Relaxed structures: Na(110) on TaN(11−20) (ε-TaN structure)

The metal film is strained to fit the substrate, and the learned potential PET-MAD placed it. DFT then relaxed the substrate's upper half and the film's two nearest planes, with the rest of the film rigid.

The strained film alone (24 Na atoms), relaxed in r2SCAN+rVV10:
24
Lattice="0 -8.7128 0 8.9876 -2.9043 0 0 0 31.299" pbc="T T F"
Na 5.982 -7.396 16.837
Na 0.024 -6.991 16.788
Na 3.004 -9.422 16.946
Na 2.994 -4.962 16.919
Na 0.008 -2.659 16.919
Na 6.016 -3.087 17.009
Na 0.107 -4.809 19.829
Na 0.085 -0.403 19.83
Na 6.072 -9.574 19.853
Na 3.087 -7.187 19.855
Na 6.098 -5.288 19.875
Na 3.093 -2.843 19.888
Na 3.131 -9.367 22.817
Na 6.127 -7.431 22.817
Na 0.136 -6.947 22.817
Na 3.131 -5.01 22.817
Na 6.127 -3.074 22.817
Na 0.136 -2.59 22.817
Na 6.127 -9.609 25.793
Na 3.131 -7.189 25.793
Na 6.127 -5.252 25.793
Na 0.136 -4.768 25.793
Na 3.131 -2.832 25.793
Na 0.136 -0.412 25.793

The substrate's slab alone (36 N and 36 Ta atoms), relaxed in r2SCAN+rVV10:
72
Lattice="0 -8.7128 0 8.9876 -2.9043 0 0 0 31.299" pbc="T T F"
N 1.724 -8.713 5.5
N 7.26 -8.713 5.5
N 1.724 -5.809 5.5
N 7.26 -5.808 5.5
N 1.724 -2.905 5.5
N 7.26 -2.904 5.5
Ta 6.163 -10.165 6.363
Ta 2.821 -7.261 6.363
Ta 6.163 -7.261 6.363
Ta 2.821 -4.357 6.363
Ta 6.163 -4.356 6.363
Ta 2.821 -1.453 6.363
N 4.492 -8.713 6.464
Ta 8.986 -8.713 6.491
N 4.492 -5.809 6.464
Ta 8.986 -5.808 6.491
N 4.492 -2.904 6.464
Ta 8.986 -2.904 6.491
Ta 4.494 -8.713 8.682
Ta 4.494 -5.809 8.682
Ta 4.494 -2.904 8.682
Ta 7.447 -10.165 8.845
Ta 1.539 -7.261 8.846
Ta 7.447 -7.261 8.845
Ta 1.539 -4.357 8.846
Ta 7.447 -4.357 8.845
Ta 1.539 -1.452 8.846
N -0.001 -5.809 9.249
N -0.001 -2.905 9.249
N -0.001 0 9.249
N 2.729 -8.713 9.819
N 6.259 -8.713 9.819
N 2.729 -5.809 9.819
N 6.259 -5.809 9.819
N 2.729 -2.904 9.819
N 6.259 -2.904 9.819
Ta 0 -5.809 11.342
Ta 0 -2.904 11.342
Ta 0 0 11.342
Ta 5.989 -10.165 11.4
Ta 2.999 -7.261 11.4
Ta 5.989 -7.261 11.4
Ta 2.999 -4.356 11.4
Ta 5.989 -4.356 11.4
Ta 2.999 -1.452 11.4
N 4.494 -8.713 12.217
N 4.494 -5.808 12.217
N 4.494 -2.904 12.217
N 1.741 -8.713 12.347
N 7.248 -8.713 12.347
N 1.741 -5.808 12.347
N 7.248 -5.808 12.347
N 1.741 -2.904 12.347
N 7.248 -2.904 12.347
Ta 4.495 -10.164 14.007
Ta 7.459 -10.165 13.952
Ta 1.53 -7.26 13.952
Ta 4.495 -7.26 14.007
Ta 7.459 -7.26 13.952
Ta 1.53 -4.356 13.952
Ta 4.495 -4.356 14.007
Ta 7.459 -4.356 13.952
Ta 1.53 -1.452 13.952
N 0.001 -5.808 14.489
N 0.001 -2.904 14.489
N 0.001 0 14.489
N 3.004 -8.712 14.607
N 5.985 -8.712 14.607
N 3.004 -5.808 14.607
N 5.985 -5.808 14.607
N 3.004 -2.904 14.607
N 5.985 -2.904 14.607

The strained film alone (24 Na atoms), relaxed in r2SCAN+rVV10:
24
Lattice="0 -8.7128 0 8.9876 -2.9043 0 0 0 31.299" pbc="T T F"
Na 3.154 -9.364 17.039
Na 6.149 -7.428 17.039
Na 0.158 -6.944 17.039
Na 3.154 -5.008 17.039
Na 6.149 -3.071 17.039
Na 0.158 -2.587 17.039
Na 6.136 -9.603 19.898
Na 3.14 -7.182 19.898
Na 6.136 -5.246 19.898
Na 0.144 -4.762 19.898
Na 3.14 -2.826 19.898
Na 0.144 -0.406 19.898
Na 3.144 -9.36 22.856
Na 6.14 -7.424 22.856
Na 0.148 -6.94 22.856
Na 3.144 -5.003 22.856
Na 6.14 -3.067 22.856
Na 0.148 -2.583 22.856
Na 6.14 -9.602 25.832
Na 3.144 -7.182 25.832
Na 6.14 -5.245 25.832
Na 0.148 -4.761 25.832
Na 3.144 -2.825 25.832
Na 0.148 -0.405 25.832
